Relaxed structures from a DFT study of these cases:
- Br in place of one Sc atom 0.2 Å below the Al/Sc-terminated Al3Sc(111) surface
- Br in place of one Sc atom 2.6 Å below the Al/Sc-terminated Al3Sc(111) surface
- Br in place of one Sc atom 4.9 Å below the Al/Sc-terminated Al3Sc(111) surface

They can include metastable forms, forms that only their symmetry keeps from distorting, and reference structures, such as a clean host or a free molecule. Many lattices were held, and may come from another functional. Learned potentials proposed many of the starting structures, and made any amorphous part.

A slab (54 Al, 1 Br and 17 Sc atoms), relaxed in rev-vdW-DF2 with the first 24 atoms held:
72
Lattice="10.0212 0 0 -5.0106 8.6786 0 0 0 25.3" pbc="T T F"
Sc 3.34 0 5.5
Al 8.351 0 5.5
Al 0.835 1.446 5.5
Al 5.846 1.446 5.5
Sc -1.67 2.893 5.5
Al 3.34 2.893 5.5
Al 0.835 4.339 5.5
Al 5.846 4.339 5.5
Al -1.67 5.786 5.5
Sc 3.34 5.786 5.5
Al -4.176 7.232 5.5
Al 0.835 7.232 5.5
Al 1.67 0 7.862
Sc 6.681 0 7.862
Al -0.835 1.446 7.862
Al 4.176 1.446 7.862
Sc 1.67 2.893 7.862
Al 6.681 2.893 7.862
Al -0.835 4.339 7.862
Al 4.175 4.339 7.862
Sc -3.34 5.786 7.862
Al 1.67 5.786 7.862
Al -0.835 7.232 7.862
Al 4.175 7.232 7.862
Sc 0.001 0.001 10.239
Al 5.016 0.003 10.239
Al 7.516 1.448 10.238
Al 2.506 1.453 10.239
Al 0.004 2.892 10.239
Al -2.506 4.342 10.24
Al 2.507 4.34 10.238
Sc 0.001 5.787 10.239
Al 5.013 5.786 10.24
Al -2.506 7.231 10.239
Al 2.504 7.235 10.239
Sc 5.013 2.896 10.252
Sc 3.347 0.01 12.621
Al 8.353 0.006 12.599
Al 0.843 1.446 12.596
Al 5.849 1.453 12.621
Sc -1.67 2.892 12.625
Al 3.346 2.898 12.621
Al 0.84 4.343 12.599
Al 5.853 4.351 12.617
Al -1.663 5.782 12.601
Sc 3.34 5.785 12.625
Al 0.832 7.239 12.595
Al 5.839 7.236 12.6
Sc 6.684 0.009 14.946
Sc 1.677 2.9 14.946
Sc -3.324 5.812 14.936
Al -0.824 1.463 14.987
Al -0.849 4.307 15.005
Al 1.68 5.803 14.986
Al -0.842 7.24 14.962
Al 4.155 7.202 15.005
Al -3.33 8.676 14.962
Al 4.183 1.459 15.117
Al 6.64 2.897 15.126
Al 4.2 4.306 15.125
Al 7.637 1.506 17.346
Al 2.499 4.474 17.345
Sc -0.004 5.782 17.282
Sc 5.011 8.673 17.282
Al 2.422 1.399 17.371
Al -2.448 4.316 17.375
Al 4.963 5.823 17.375
Al 0.002 8.582 17.371
Al 0.04 2.895 17.53
Al -2.493 7.252 17.463
Al 2.488 7.267 17.528
Br 4.38 1.8 18.996

A slab (54 Al, 1 Br and 17 Sc atoms), relaxed in rev-vdW-DF2 with the first 24 atoms held:
72
Lattice="10.0212 0 0 -5.0106 8.6786 0 0 0 25.3" pbc="T T F"
Sc 3.34 0 5.5
Al 8.351 0 5.5
Al 0.835 1.446 5.5
Al 5.846 1.446 5.5
Sc -1.67 2.893 5.5
Al 3.34 2.893 5.5
Al 0.835 4.339 5.5
Al 5.846 4.339 5.5
Al -1.67 5.786 5.5
Sc 3.34 5.786 5.5
Al -4.176 7.232 5.5
Al 0.835 7.232 5.5
Al 1.67 0 7.862
Sc 6.681 0 7.862
Al -0.835 1.446 7.862
Al 4.176 1.446 7.862
Sc 1.67 2.893 7.862
Al 6.681 2.893 7.862
Al -0.835 4.339 7.862
Al 4.175 4.339 7.862
Sc -3.34 5.786 7.862
Al 1.67 5.786 7.862
Al -0.835 7.232 7.862
Al 4.175 7.232 7.862
Sc 0.004 0.004 10.238
Al 5.021 0.005 10.237
Al 2.505 1.457 10.237
Al 7.518 1.451 10.233
Al 0.005 2.896 10.241
Al -2.507 4.345 10.242
Al 2.508 4.343 10.233
Sc 0.002 5.791 10.238
Al 5.016 5.787 10.242
Al -2.505 7.233 10.229
Al 2.506 7.238 10.24
Sc 5.011 2.893 10.255
Sc 3.343 0.003 12.607
Al 8.351 0.005 12.594
Al 0.83 1.439 12.605
Al 5.851 1.436 12.616
Al 3.329 2.893 12.616
Sc 8.338 2.902 12.628
Al 0.84 4.341 12.594
Al 5.839 4.327 12.64
Al -1.677 5.785 12.591
Sc 3.355 5.779 12.628
Al -4.172 7.225 12.59
Al 0.831 7.224 12.605
Sc 1.648 2.894 14.946
Sc -3.325 5.812 14.95
Sc 1.683 8.66 14.945
Al 1.714 0.012 14.989
Al 9.169 1.467 14.983
Al -0.832 4.358 14.952
Al 1.697 5.781 14.984
Al 4.191 7.245 14.951
Al -0.845 7.275 14.989
Al 4.196 1.482 15.087
Al 6.652 2.897 15.16
Al 4.194 4.316 15.159
Sc 0.012 0.001 17.265
Al 7.612 1.421 17.343
Al 2.436 4.408 17.343
Sc -0.004 5.797 17.265
Al 2.508 1.387 17.356
Al -2.411 4.318 17.402
Al 4.944 5.855 17.402
Al -0.053 8.652 17.355
Al -0.019 2.906 17.505
Al -2.496 7.246 17.467
Al 2.526 7.222 17.506
Br 5.75 4.172 19.148

A slab (54 Al, 1 Br and 17 Sc atoms), relaxed in rev-vdW-DF2 with the first 24 atoms held:
72
Lattice="10.0212 0 0 -5.0106 8.6786 0 0 0 25.3" pbc="T T F"
Sc 3.34 0 5.5
Al 8.351 0 5.5
Al 0.835 1.446 5.5
Al 5.846 1.446 5.5
Sc -1.67 2.893 5.5
Al 3.34 2.893 5.5
Al 0.835 4.339 5.5
Al 5.846 4.339 5.5
Al -1.67 5.786 5.5
Sc 3.34 5.786 5.5
Al -4.176 7.232 5.5
Al 0.835 7.232 5.5
Al 1.67 0 7.862
Sc 6.681 0 7.862
Al -0.835 1.446 7.862
Al 4.176 1.446 7.862
Sc 1.67 2.893 7.862
Al 6.681 2.893 7.862
Al -0.835 4.339 7.862
Al 4.175 4.339 7.862
Sc -3.34 5.786 7.862
Al 1.67 5.786 7.862
Al -0.835 7.232 7.862
Al 4.175 7.232 7.862
Sc 0 0.003 10.229
Al 5.018 0 10.231
Al 7.51 1.447 10.238
Al 2.502 1.453 10.231
Al -0.001 2.899 10.235
Sc 5.01 2.891 10.247
Al 2.509 4.335 10.238
Sc 0.002 5.787 10.229
Al -2.507 7.23 10.239
Al 2.511 7.234 10.235
Al 7.508 4.343 10.252
Al 5.017 5.78 10.251
Sc 3.349 0.014 12.57
Al 0.833 1.457 12.584
Al 5.846 1.458 12.624
Al 3.351 2.899 12.625
Sc 8.341 2.88 12.616
Al 0.825 4.333 12.599
Al -1.704 5.787 12.649
Sc 3.335 5.77 12.616
Al -4.157 7.203 12.648
Al 0.845 7.235 12.585
Al 3.34 8.667 12.598
Al 5.866 4.374 12.702
Al 1.628 0.039 14.874
Sc 1.671 2.889 14.945
Al -0.844 4.314 14.946
Al -0.78 7.214 14.875
Al 4.158 7.211 14.945
Sc 1.667 8.677 14.945
Al 4.132 1.37 15.015
Al 9.154 1.465 15.013
Al 6.683 2.929 15.044
Al 4.206 4.358 15.043
Al 1.704 5.767 15.013
Br -3.116 6.18 16.053
Sc 4.962 2.807 17.344
Sc -0.066 5.753 17.289
Sc 5.016 8.603 17.288
Al 2.497 1.36 17.432
Al -0.04 2.857 17.418
Al 2.495 7.18 17.417
Al -0.069 8.627 17.432
Al 7.472 1.352 17.503
Al 2.447 4.253 17.504
Al 7.517 4.119 17.906
Al 4.819 5.676 17.906
Al -2.449 7.327 18.374

A slab (54 Al, 1 Br and 17 Sc atoms), relaxed in rev-vdW-DF2 with the first 24 atoms held:
72
Lattice="10.0212 0 0 -5.0106 8.6786 0 0 0 25.3" pbc="T T F"
Sc 3.34 0 5.5
Al 8.351 0 5.5
Al 0.835 1.446 5.5
Al 5.846 1.446 5.5
Sc -1.67 2.893 5.5
Al 3.34 2.893 5.5
Al 0.835 4.339 5.5
Al 5.846 4.339 5.5
Al -1.67 5.786 5.5
Sc 3.34 5.786 5.5
Al -4.176 7.232 5.5
Al 0.835 7.232 5.5
Al 1.67 0 7.862
Sc 6.681 0 7.862
Al -0.835 1.446 7.862
Al 4.176 1.446 7.862
Sc 1.67 2.893 7.862
Al 6.681 2.893 7.862
Al -0.835 4.339 7.862
Al 4.175 4.339 7.862
Sc -3.34 5.786 7.862
Al 1.67 5.786 7.862
Al -0.835 7.232 7.862
Al 4.175 7.232 7.862
Sc -0.001 0.001 10.239
Al 2.501 1.443 10.24
Al 7.514 1.449 10.229
Al 0.011 2.894 10.237
Sc 5.01 2.89 10.225
Al -2.508 4.347 10.243
Al 2.508 4.338 10.229
Sc 0.002 5.786 10.24
Al 5.019 5.788 10.243
Al -2.503 7.236 10.25
Al 2.501 7.243 10.237
Al 0 8.673 10.24
Sc 3.35 0.014 12.627
Al 8.353 0.009 12.613
Al 0.838 1.429 12.627
Al 5.852 1.432 12.577
Sc -1.651 2.9 12.589
Al 3.323 2.89 12.574
Al 0.84 4.346 12.615
Al 5.859 4.362 12.632
Sc 3.336 5.804 12.589
Al 0.819 7.226 12.627
Al -1.714 5.785 12.677
Al -4.154 7.194 12.676
Al 6.7 2.837 14.849
Al 4.119 4.324 14.845
Sc 6.674 0.009 14.953
Al 4.173 1.442 15.02
Al -0.854 1.515 15.019
Sc 1.682 2.892 14.954
Al -0.793 4.375 14.981
Al 1.742 5.804 15.021
Al -0.886 7.227 15.042
Al 4.185 7.292 14.971
Al -3.318 8.635 15.037
Br 6.405 5.349 16.015
Sc 0.023 0.07 17.337
Sc 5.075 3.002 17.252
Sc 0.054 5.837 17.342
Al 5.061 0.067 17.489
Al 2.543 1.522 17.487
Al 7.541 1.538 17.464
Al 0.037 2.957 17.464
Al 2.575 4.407 17.471
Al 2.549 7.287 17.455
Al -2.406 7.393 17.803
Al -2.339 4.271 18.183
Al 4.887 5.889 18.209

A slab (54 Al, 1 Br and 17 Sc atoms), relaxed in rev-vdW-DF2 with the first 24 atoms held:
72
Lattice="10.0212 0 0 -5.0106 8.6786 0 0 0 25.3" pbc="T T F"
Sc 3.34 0 5.5
Al 8.351 0 5.5
Al 0.835 1.446 5.5
Al 5.846 1.446 5.5
Sc -1.67 2.893 5.5
Al 3.34 2.893 5.5
Al 0.835 4.339 5.5
Al 5.846 4.339 5.5
Al -1.67 5.786 5.5
Sc 3.34 5.786 5.5
Al -4.176 7.232 5.5
Al 0.835 7.232 5.5
Al 1.67 0 7.862
Sc 6.681 0 7.862
Al -0.835 1.446 7.862
Al 4.176 1.446 7.862
Sc 1.67 2.893 7.862
Al 6.681 2.893 7.862
Al -0.835 4.339 7.862
Al 4.175 4.339 7.862
Sc -3.34 5.786 7.862
Al 1.67 5.786 7.862
Al -0.835 7.232 7.862
Al 4.175 7.232 7.862
Al 7.512 1.45 10.241
Al 0 2.887 10.243
Sc 5.018 2.905 10.227
Al -2.503 4.341 10.245
Al 2.51 4.338 10.242
Sc 0.004 5.774 10.231
Al 5.011 5.788 10.244
Al 2.5 7.229 10.242
Sc 4.998 8.676 10.231
Al 4.983 0 10.279
Al 2.519 1.423 10.28
Al -2.493 7.253 10.287
Al 5.871 1.431 12.586
Al 0.833 1.46 12.59
Sc -1.666 2.889 12.631
Al 3.315 2.908 12.586
Al 5.823 4.3 12.629
Al 0.813 4.366 12.621
Al -1.7 5.772 12.599
Sc 3.336 5.787 12.631
Al 0.849 7.237 12.589
Al 5.85 7.2 12.599
Al 3.374 8.672 12.621
Br 3.36 0.033 13.178
Al 9.153 1.467 15.045
Sc 1.631 2.923 14.968
Al 6.713 2.867 15.028
Al 4.138 4.354 15.028
Sc 6.637 5.709 14.97
Al 1.706 5.765 15.046
Al -0.778 7.077 15.037
Al -3.501 8.65 15.037
Sc 1.716 8.659 14.968
Al 4.241 1.559 15.05
Al -0.868 4.276 15.065
Al 4.139 7.172 15.065
Al 2.508 1.402 17.406
Sc 5.021 2.91 17.36
Sc 0.011 5.735 17.378
Al -2.503 7.235 17.441
Al -0.038 8.659 17.406
Sc 4.963 8.662 17.378
Al 7.509 1.47 17.543
Al -0.039 2.864 17.527
Al 2.53 4.345 17.542
Al 7.532 4.302 17.527
Al 4.974 5.78 17.527
Al 2.502 7.181 17.527

A slab (54 Al, 1 Br and 17 Sc atoms), relaxed in rev-vdW-DF2 with the first 24 atoms held:
72
Lattice="10.0212 0 0 -5.0106 8.6786 0 0 0 25.3" pbc="T T F"
Sc 3.34 0 5.5
Al 8.351 0 5.5
Al 0.835 1.446 5.5
Al 5.846 1.446 5.5
Sc -1.67 2.893 5.5
Al 3.34 2.893 5.5
Al 0.835 4.339 5.5
Al 5.846 4.339 5.5
Al -1.67 5.786 5.5
Sc 3.34 5.786 5.5
Al -4.176 7.232 5.5
Al 0.835 7.232 5.5
Al 1.67 0 7.862
Sc 6.681 0 7.862
Al -0.835 1.446 7.862
Al 4.176 1.446 7.862
Sc 1.67 2.893 7.862
Al 6.681 2.893 7.862
Al -0.835 4.339 7.862
Al 4.175 4.339 7.862
Sc -3.34 5.786 7.862
Al 1.67 5.786 7.862
Al -0.835 7.232 7.862
Al 4.175 7.232 7.862
Al 2.513 1.434 10.214
Al -0.001 2.896 10.222
Sc 5.049 2.895 10.216
Al 2.509 4.353 10.21
Sc 4.996 8.647 10.22
Al 4.975 0.002 10.312
Al 7.53 1.444 10.256
Al -2.492 4.354 10.263
Sc 0.009 5.774 10.261
Al 5.017 5.773 10.26
Al 2.488 7.228 10.258
Al -2.488 7.264 10.311
Al 0.703 1.443 12.476
Al 3.389 3.015 12.457
Al 5.904 1.398 12.618
Al 0.85 4.309 12.634
Al 5.859 4.291 12.636
Al 0.782 7.247 12.649
Al 5.855 7.157 12.627
Al 3.366 8.64 12.626
Sc -1.653 2.896 12.664
Al -1.667 5.835 12.652
Sc 3.327 5.778 12.659
Br 3.039 0.575 13.282
Sc 1.727 2.769 14.929
Al -0.787 1.376 15.041
Al 4.2 4.248 15.034
Sc 6.697 5.64 14.98
Sc 1.78 8.58 14.974
Al 6.759 2.809 15.065
Al -0.795 4.227 15.113
Al 1.731 5.682 15.101
Al -0.757 7.09 15.092
Al 4.188 7.112 15.082
Al 4.426 1.304 15.298
Al -3.375 8.406 15.27
Sc 5.056 2.871 17.414
Sc 0.053 5.685 17.436
Sc 4.996 8.621 17.419
Al 2.554 1.348 17.538
Al 0.041 2.829 17.535
Al 7.543 1.419 17.592
Al -2.43 4.258 17.562
Al 2.534 4.264 17.564
Al 5.013 5.738 17.561
Al -2.465 7.135 17.627
Al 2.53 7.123 17.563
Al 0.065 8.585 17.621
